Relaxed structures: amorphous Si15Ge12Te38Se35

A learned potential made each cell by melting and quenching, and DFT then relaxed it at 0 K.

A cell of the glass, with its volume free (12 Ge, 35 Se, 15 Si and 38 Te atoms), relaxed in r2SCAN+rVV10:
100
Lattice="14.9227 0 0 0 14.9227 0 0 0 14.9227" pbc="T T T"
Te 14.243 9.695 0.061
Te 9.796 4.67 0.331
Te 14.131 5.972 0.357
Te 9.275 0.136 0.492
Te 6.366 7.274 0.459
Se 12.978 0.493 0.679
Te 1.912 6.432 0.83
Se 5.402 11.373 0.81
Ge 1.482 10.84 0.967
Si 14.721 1.922 1.153
Te 8.895 6.968 1.574
Si 2.175 14.183 1.757
Te 6.49 3.36 1.946
Se 0.435 12.763 1.926
Si 9.996 11.413 2.046
Te 13.984 4.042 2.345
Se 1.391 1.23 2.635
Se 12.204 11.117 2.651
Si 4.352 11.537 2.819
Te 8.893 13.572 2.768
Te 2.689 9.632 2.912
Te 10.256 2.492 3.071
Se 3.874 13.753 3.246
Te 14.288 7.583 3.254
Te 3.842 3.875 3.523
Se 9.026 9.907 3.506
Se 11.753 7.379 3.645
Te 5.775 5.91 3.837
Te 7.715 1.965 4.001
Si 11.224 9.557 4.011
Se 5.842 10.898 4.393
Te 1.671 4.797 5.144
Te 10.85 4.043 5.297
Se 0.003 8.816 5.512
Te 13.514 3.379 5.62
Te 11.91 14.625 5.681
Te 4.559 7.423 5.89
Te 2.144 11.474 6.217
Se 11.423 10.03 6.261
Ge 4.704 11.765 6.308
Te 4.946 2.877 6.617
Te 9.247 7.463 6.643
Se 8.856 12.231 6.623
Ge 3.629 5.133 6.776
Se 5.572 13.949 6.783
Si 13.151 8.635 6.876
Se 2.052 0.417 6.961
Ge 13.033 1.449 7.321
Si 10.105 14.031 7.264
Se 12.39 6.643 7.644
Te 7.732 5.311 7.658
Se 8.65 0.804 7.848
Si 1.884 13.282 7.936
Se 5.948 10.587 7.99
Si 7.014 12.614 7.969
Te 14.852 5.938 8.286
Ge 0.207 0.725 8.439
Se 13.891 9.787 8.782
Se 14.724 13.297 8.849
Te 11.725 2.892 9.051
Se 2.962 5.444 9.051
Te 9.096 8.833 9.145
Te 2.796 8.809 9.343
Se 11.022 13.562 9.311
Te 5.387 2.48 9.364
Si 0.379 8.095 9.519
Se 3.421 13.128 9.636
Si 9.054 14.604 9.813
Ge 8.231 6.454 9.891
Si 3.183 3.401 10.134
Se 7.345 13.14 10.184
Te 0.997 2.171 10.478
Ge 2.712 11.092 10.6
Ge 11.935 8.593 10.74
Se 10.002 5.294 11.023
Si 11.511 1.629 11.215
Se 6.284 6.547 11.257
Se 14.599 7.517 11.645
Se 9.342 0.957 11.661
Se 13.072 0.037 11.801
Se 11.729 10.901 11.767
Se 0.706 11.316 11.829
Se 8.237 9.59 12.054
Te 3.204 4.614 12.352
Te 4.589 10.8 12.378
Se 11.901 3.116 12.928
Ge 0.765 9.213 12.939
Te 6.373 2.047 13.068
Ge 7.519 7.476 13.058
Si 10.243 9.932 13.147
Ge 9.643 6.22 13.182
Se 11.344 7.943 13.465
Si 13.358 1.468 13.568
Te 3.057 8.242 13.806
Se 0.501 2.379 13.962
Te 2.951 14.359 14.266
Ge 3.393 11.801 14.465
Te 6.651 14.653 14.476
Te 4.319 3.221 14.554
Se 9.274 11.184 14.805

A cell of the glass, with its volume free (12 Ge, 35 Se, 15 Si and 38 Te atoms), relaxed in r2SCAN+rVV10:
100
Lattice="14.9877 0 0 0 14.9877 0 0 0 14.9877" pbc="T T T"
Te 4.864 3.86 0.119
Se 9.197 8.871 0.571
Te 5.068 9.038 0.61
Se 10.169 0.017 0.669
Te 12.301 5.979 0.802
Te 1.54 0.828 0.905
Si 9.377 12.878 0.995
Se 7.122 12.52 1.081
Ge 14.618 8.007 1.673
Ge 11.119 8.101 1.754
Se 12.904 9.686 1.822
Te 6.815 0.854 1.941
Se 0.386 4.308 1.898
Te 6.018 6.832 2.022
Te 1.628 9.774 2.514
Ge 8.056 8.339 2.597
Se 3.977 12.753 2.564
Te 14.516 0.583 2.736
Te 4.097 3.593 2.77
Se 8.154 4.358 2.969
Se 9.958 12.097 3.071
Se 11.831 3.337 3.165
Si 0.29 6.155 3.16
Si 7.677 11.978 3.258
Si 6.462 2.879 3.394
Ge 5.291 14.479 3.552
Te 0.348 11.899 3.715
Se 6.797 9.986 3.825
Ge 14.266 3.044 3.874
Se 2.452 6.45 3.893
Te 10.043 7.514 4.042
Se 13.585 6.504 4.591
Ge 2.791 12.199 4.613
Te 3.493 0.955 4.779
Ge 1.901 8.553 4.864
Se 6.849 13.316 4.945
Se 9.939 0.761 5.23
Si 11.094 2.755 5.196
Si 8.021 4.52 5.295
Se 13.207 13.67 5.496
Se 6.601 2.741 5.666
Te 7.084 6.712 5.987
Te 3.608 10.123 6.006
Si 11.781 0.205 6.444
Se 10.01 4.402 6.372
Se 11.463 10.787 6.513
Se 12.826 2.226 6.621
Te 14.954 8.03 6.594
Te 3.048 13.878 6.56
Te 0.257 4.964 7.357
Si 12.673 12.526 7.409
Te 4.698 6.022 7.452
Se 8.525 9.202 8.138
Te 1.229 2.45 8.361
Si 10.727 9.776 8.42
Se 11.336 14.111 8.399
Se 7.383 12.599 8.469
Se 14.514 11.925 8.58
Te 12.295 7.864 8.733
Te 1.682 8.618 8.898
Se 5.846 0.864 8.976
Te 2.107 5.894 9.237
Se 9.301 2.247 9.587
Si 8.32 10.881 9.667
Te 5.43 6.671 10.025
Si 6.26 13.84 10.02
Te 4.904 9.474 10.102
Se 12.609 2.48 10.238
Se 10.541 11.162 10.249
Te 4.034 12.708 10.538
Si 7.366 1.498 10.553
Ge 14.939 2.119 10.598
Te 8.997 6.223 10.701
Ge 11.459 7.038 11.038
Ge 13.888 12.424 10.965
Si 9.05 3.79 11.275
Te 0.626 14.714 11.514
Te 3.42 2.897 11.578
Te 0.987 10.784 11.627
Te 7.078 10.198 11.712
Se 6.847 3.363 11.775
Se 13.214 5.595 11.804
Se 7.504 14.549 11.795
Se 11.249 14.703 11.94
Si 11.882 1.878 12.331
Te 0.946 3.614 12.499
Se 11.699 8.768 12.708
Se 10.248 3.261 13.144
Te 4.415 12.542 13.285
Te 4.3 7.613 13.366
Ge 13.157 7.129 13.603
Te 4.222 1.418 13.75
Te 1.724 12.175 13.925
Ge 14.79 0.281 14.004
Si 11.292 13.842 14.04
Se 13.229 2.143 14.132
Se 10.185 11.841 14.111
Te 0.552 8.126 14.168
Te 2.57 5.873 14.65
Te 13.57 13.091 14.769

A cell of the glass, with its volume free (12 Ge, 35 Se, 15 Si and 38 Te atoms), relaxed in r2SCAN+rVV10:
100
Lattice="14.9129 0 0 0 14.9129 0 0 0 14.9129" pbc="T T T"
Se 0.324 14.9 0.316
Te 1.792 5.258 0.431
Se 3.996 8.348 0.532
Te 10.393 7.855 0.6
Ge 0.178 10.605 0.795
Te 12.722 11.589 0.871
Te 8.739 3.27 0.988
Si 6.165 13.672 0.998
Se 4.479 0.274 1.295
Si 13.633 1.313 1.289
Si 7.077 10.268 1.491
Te 0.016 8.11 1.552
Se 11.604 0.343 1.698
Te 12.085 6.046 1.843
Se 5.334 11.705 1.838
Se 6.487 3.449 2.163
Se 7.806 14.7 2.236
Se 9.032 11.18 2.321
Se 1.51 11.855 2.352
Te 6.345 8.086 2.624
Si 6.087 1.227 2.677
Se 2.998 2.911 2.95
Te 10.333 4.272 3.009
Se 14.175 1.948 3.417
Si 12.284 0.755 3.838
Te 8.813 7.689 3.812
Te 14.051 9.196 3.964
Se 3.158 9.301 4.055
Se 0.44 5.378 4.183
Si 1.252 10.524 4.182
Se 2.14 14.464 4.24
Si 8.837 10.177 4.368
Si 3.314 1.468 4.713
Ge 2.518 4.374 4.798
Se 5.561 1.072 4.928
Se 10.716 1.814 5.13
Se 12.672 13.799 5.121
Te 4.61 5.827 5.247
Se 6.874 10.804 5.32
Se 10.69 10.404 5.646
Ge 3.278 7.938 6.02
Te 12.061 6.838 6.08
Se 0.882 11.585 6.166
Ge 14.511 5.88 6.344
Si 2.189 13.453 6.266
Se 2.327 2.628 6.426
Si 11.185 14.91 6.449
Te 7.934 7.054 6.721
Te 8.905 13.86 6.691
Si 6.939 9.393 7.128
Se 4.27 13.112 7.141
Ge 9.806 11.577 7.553
Se 13.955 3.99 7.703
Te 1.348 7.292 7.698
Te 4.571 9.242 7.922
Se 1.2 14.615 7.977
Te 13.485 9.681 8.21
Se 12.371 0.651 8.273
Te 8.731 2.719 8.379
Te 11.771 7.268 8.783
Se 8.117 10.395 8.816
Si 3.287 14.267 8.859
Te 11.855 11.794 9.131
Te 4.543 1.483 9.289
Ge 9.782 4.961 9.486
Te 5.291 5.026 9.618
Te 7.526 6.613 9.587
Ge 10.538 1.35 9.65
Te 14.476 5.241 9.848
Te 0.321 10.388 10.151
Te 6.627 14.832 10.23
Se 9.8 13.987 10.31
Te 1.648 3.502 10.415
Te 3.284 12.783 10.912
Te 0.146 1.338 11.191
Te 11.938 2.841 11.311
Te 4.45 8.666 11.679
Ge 8.552 1.812 11.937
Ge 4.253 5.748 11.996
Te 9.744 4.387 12.158
Se 13.043 9.538 12.345
Se 12.953 13.45 12.311
Si 10.683 13.866 12.435
Si 5.861 0.133 12.685
Te 3.355 14.746 12.833
Te 11.167 7.761 12.909
Se 10.006 11.791 13.166
Si 12.263 11.475 13.315
Se 6.517 2.179 13.373
Te 0.778 6.953 13.402
Te 6.58 5.768 13.465
Ge 2.61 8.835 13.538
Te 1.522 11.166 13.544
Se 9.917 0.61 13.717
Se 6.747 13.213 13.733
Ge 0.477 1.877 13.772
Ge 5.814 8.156 13.902
Te 2.809 3.126 14.015
Se 7.56 9.748 14.223
Se 13.548 3.062 14.729

A cell of the glass, with its volume free (12 Ge, 35 Se, 15 Si and 38 Te atoms), relaxed in r2SCAN+rVV10:
100
Lattice="15.0608 0 0 0 15.0608 0 0 0 15.0608" pbc="T T T"
Se 13.817 2.655 0.232
Si 8.239 11.308 0.549
Si 8.591 5.615 0.604
Te 2.85 1.718 0.66
Ge 11.913 12.252 0.665
Se 9.563 3.624 1.116
Si 8.432 8.43 1.052
Te 0.202 9.916 1.162
Te 7.095 13.409 1.321
Si 14.263 4.507 1.522
Ge 2.569 7.406 1.56
Te 12.514 9.837 1.609
Te 2.279 13.143 1.87
Te 3.676 4.964 2.046
Se 12.4 5.68 2.143
Se 7.612 6.733 2.336
Se 9.139 10.192 2.351
Te 4.635 9.085 2.533
Te 11.072 13.867 2.517
Te 0.448 14.853 2.977
Te 0.645 3.88 3.511
Se 6.684 2.65 3.868
Te 13.26 13.516 4.247
Si 12.382 5.213 4.363
Si 3.673 5.623 4.461
Ge 3.417 9.175 4.772
Te 13.187 10.616 4.761
Te 13.434 3.021 4.919
Se 2.078 7.183 5.01
Te 1.859 11.289 4.952
Te 4.116 12.871 5.126
Se 10.249 5.32 5.167
Se 5.817 6.107 5.183
Se 9.823 1.586 5.535
Se 13.335 7.023 5.48
Si 5.694 3.865 5.562
Si 7.558 1.662 5.713
Se 3.424 3.662 5.68
Se 6.886 14.522 5.798
Te 9.796 9.135 5.942
Si 11.199 7.064 6.295
Te 10.472 12.89 6.445
Te 1.288 0.808 6.529
Se 4.999 9.207 6.563
Ge 4.785 11.469 7.233
Te 0.037 13.472 7.24
Ge 10.257 0.195 7.433
Se 6.776 3.016 7.378
Te 13.604 10.473 7.567
Si 6.932 14.055 8.047
Se 7.468 7.414 8.137
Se 7.025 11.784 8.103
Se 12.143 1.376 8.228
Se 3.914 6.153 8.217
Se 0.517 4.284 8.278
Si 9.519 8.387 8.324
Ge 11.487 11.674 8.522
Se 11.201 6.859 8.565
Ge 1.269 2.067 8.805
Te 1.667 9.444 8.893
Te 4.675 14.767 8.914
Ge 13.536 14.66 9.006
Se 8.574 0.159 9.142
Te 3.108 11.768 9.215
Si 2.451 4.843 9.375
Se 3.346 2.78 9.758
Ge 3.335 7.742 9.901
Te 9.835 10.261 9.99
Si 6.918 7.111 10.33
Se 12.259 13.107 10.264
Te 0.131 0.677 10.704
Se 6.285 4.944 10.726
Te 5.342 8.947 11.005
Se 2.166 6.109 11.26
Te 14.418 7.992 11.331
Se 14.012 3.95 11.739
Se 8.752 7.286 11.685
Te 4.635 14.285 11.757
Te 12.595 6.016 12.157
Te 7.016 13.023 12.222
Se 9.617 3.718 12.281
Si 7.923 5.229 12.292
Te 12.743 9.854 12.455
Te 1.752 11.384 12.634
Te 2.369 2.896 13.291
Si 0.028 3.811 13.77
Ge 14.601 10.965 13.926
Te 10.036 11.842 13.918
Se 9.996 0.373 14.122
Se 6.631 1.737 14.139
Ge 8.897 2.471 14.197
Te 3.603 7.772 14.172
Ge 7.718 14.669 14.153
Se 6.799 5.298 14.262
Te 2.328 14.349 14.417
Se 13.728 13.141 14.525
Se 6.997 9.594 14.731
Te 3.297 10.445 14.767
Te 0.27 6.054 14.932
Se 10.029 7.262 14.945

A cell of the glass, with its volume free (12 Ge, 35 Se, 15 Si and 38 Te atoms), relaxed in r2SCAN+rVV10:
100
Lattice="14.9355 0 0 0 14.9355 0 0 0 14.9355" pbc="T T T"
Si 10.958 8.514 0.32
Se 14.923 7.939 0.422
Te 4.07 4.895 0.614
Se 8.765 14.406 0.835
Si 6.594 14.899 1.331
Se 0.934 11.59 1.367
Se 11.298 10.439 1.517
Ge 0.333 14.878 1.567
Se 7.633 11.368 1.723
Te 6.537 4.916 1.857
Se 11.538 6.964 1.904
Se 2.715 14.846 2.043
Se 14.633 2.16 2.12
Te 5.435 12.672 2.106
Si 0.561 7.767 2.643
Te 13.167 13.646 2.629
Se 10.937 2.215 2.675
Te 7.053 9.159 2.854
Se 6.206 1.318 3.096
Si 11.95 8.898 3.088
Si 12.898 1.165 3.224
Se 0.598 5.543 3.183
Se 2.666 8.398 3.279
Se 14.106 9.084 3.892
Te 10.11 13.227 4.201
Se 4.282 4.904 4.435
Ge 2.955 14.244 4.361
Ge 5.452 14.329 4.361
Ge 2.383 6.375 4.543
Te 2.297 11.748 4.617
Ge 11.035 3.007 4.944
Te 7.969 6.188 4.997
Se 10.866 8.973 5.073
Te 11.929 5.466 5.154
Te 7.047 10.294 5.347
Ge 9.582 10.985 5.431
Te 12.926 1.412 5.754
Se 8.909 2.379 5.834
Si 5.646 5.943 6.006
Te 1.8 0.734 6.144
Te 13.604 12.574 6.055
Te 6.915 13.961 6.479
Te 4.129 2.203 6.697
Te 14.068 4.643 6.724
Se 4.661 7.894 6.716
Ge 11.22 13.754 6.69
Ge 8.478 4.449 6.909
Ge 2.478 6.857 6.965
Te 3.29 11.286 7.132
Te 0.82 8.692 7.753
Te 10.038 11.553 7.858
Te 6.145 4.443 8.039
Se 8.835 7.87 8.041
Ge 5.418 0.397 8.204
Te 2.356 4.554 8.393
Ge 14.156 6.677 8.391
Se 10.306 4.483 8.477
Te 13.823 11.743 8.658
Te 9.463 0.555 8.911
Se 12.243 7.914 9.036
Te 1.881 12.774 9.006
Si 10.34 6.625 9.262
Se 6.676 10.834 9.279
Si 8.024 9.051 9.798
Te 7.006 1.642 9.911
Te 4.332 13.846 9.987
Te 13.6 14.197 10.041
Te 1.882 1.663 10.089
Te 0.787 5.83 10.427
Se 6.47 7.708 10.81
Si 5.595 9.795 11.025
Te 12.715 2.861 11.149
Se 3.334 9.868 11.119
Se 9.672 9.919 11.13
Ge 0.364 3.301 11.345
Si 9.694 14.661 11.267
Se 9.792 6.141 11.433
Te 4.171 2.689 11.606
Te 11.774 13.393 11.897
Se 8.078 13.275 12.149
Te 6.457 4.37 12.461
Si 10.069 8.148 12.485
Se 9.306 1.551 12.682
Se 0.338 10.805 12.976
Se 6.179 10.628 13.088
Si 3.928 10.7 13.175
Se 12.163 8.494 13.312
Te 4.94 6.44 13.483
Se 3.358 12.877 13.553
Si 7.952 0.014 13.683
Te 1.331 3.631 13.742
Te 12.212 2.893 13.88
Se 0.272 14.624 14.087
Si 1.196 12.57 14.211
Se 5.831 0.676 14.251
Te 13.907 4.951 14.365
Se 8.859 8.164 14.431
Te 8.182 4.097 14.697
Se 3.363 9.256 14.844
Si 1.141 9.818 14.883

A cell of the glass, with its volume free (12 Ge, 35 Se, 15 Si and 38 Te atoms), relaxed in r2SCAN+rVV10:
100
Lattice="14.924 0 0 0 14.924 0 0 0 14.924" pbc="T T T"
Te 11.89 6.89 0.087
Te 3.602 4.476 0.263
Te 6.255 5.064 0.43
Te 9.125 13.163 0.864
Se 0.16 14.346 0.97
Te 4.832 14.827 1.162
Te 2.368 10.692 1.345
Si 13.979 1.373 1.546
Te 3.569 8.18 1.512
Se 9.469 9.428 1.607
Se 11.699 1.454 1.718
Se 14.763 8.14 2.129
Te 3.391 2.134 2.151
Si 12.853 6.929 2.443
Te 6.346 11.236 2.523
Ge 10.236 11.495 2.52
Se 12.83 4.632 2.624
Te 9.12 5.46 2.672
Se 12.549 12.01 2.854
Te 7.584 2.211 2.99
Se 1.441 5.009 3.086
Ge 9.695 7.842 3.353
Ge 5.528 13.581 3.386
Se 14.695 1.728 3.698
Ge 5.269 3.04 3.835
Si 14.535 4.006 3.951
Te 5.084 5.625 4.163
Se 11.917 7.993 4.218
Te 7.427 0.052 4.684
Te 5.921 9.527 4.709
Se 9.648 11.757 4.829
Si 11.799 12.557 4.953
Te 3.392 13.528 5.041
Ge 2.745 5.103 5.069
Te 2.526 10.875 5.187
Ge 8.226 5.296 5.351
Se 11.873 14.815 5.487
Te 8.373 8.247 5.571
Te 4.857 1.921 6.147
Se 2.042 7.107 6.139
Se 2.515 3.127 6.363
Te 14.16 4.186 6.445
Se 10.432 5.111 6.475
Se 0.413 0.202 6.836
Te 13.224 11.689 6.823
Si 13.269 14.177 7.188
Si 0.253 6.322 7.293
Se 13.956 8.205 7.742
Te 4.971 12.744 7.658
Te 8.81 14.02 7.67
Ge 2.965 11.043 7.84
Te 6.188 8.903 8.039
Se 7.234 4.809 8.507
Si 9.535 5.106 8.554
Te 7.493 1.264 8.718
Si 1.211 14.497 8.895
Se 9.629 10.395 9.043
Te 3.413 0.7 9.324
Te 3.396 8.858 9.296
Se 12.477 14.865 9.261
Se 0.606 5.632 9.441
Te 1.133 12.056 9.393
Ge 7.255 7.007 9.475
Ge 8.345 12.323 9.536
Se 10.884 3.55 9.603
Se 9.623 7.155 9.572
Si 14.656 7.684 9.885
Te 5.87 11.498 10.104
Si 14.457 0.332 10.366
Se 14.859 2.548 10.725
Se 12.83 11.161 10.744
Se 1.189 9.062 10.884
Si 10.557 11.007 11.043
Ge 2.273 2.29 11.114
Te 3.424 4.595 11.095
Se 12.863 7.353 11.276
Te 8.317 1.248 11.622
Te 5.704 2.878 11.557
Se 9.419 12.911 11.579
Si 9.996 3.146 11.682
Te 6.047 7.175 11.789
Te 5.322 13.695 11.842
Si 12.69 9.432 12.214
Se 14.238 14.176 12.389
Se 9.225 5.038 12.702
Se 11.863 2.42 12.829
Ge 6.852 4.875 12.785
Se 10.485 9.558 12.816
Se 2.753 1.015 13.154
Te 3.096 11.464 13.784
Ge 0.547 0.663 13.895
Se 0.532 6.247 13.903
Te 2.903 7.249 13.919
Se 14.193 9.951 13.869
Te 5.816 12.108 14.048
Te 11.382 13.501 14.203
Si 10.925 1.095 14.488
Te 8.483 1.527 14.59
Se 14.685 2.744 14.78
Si 14.182 7.897 14.864
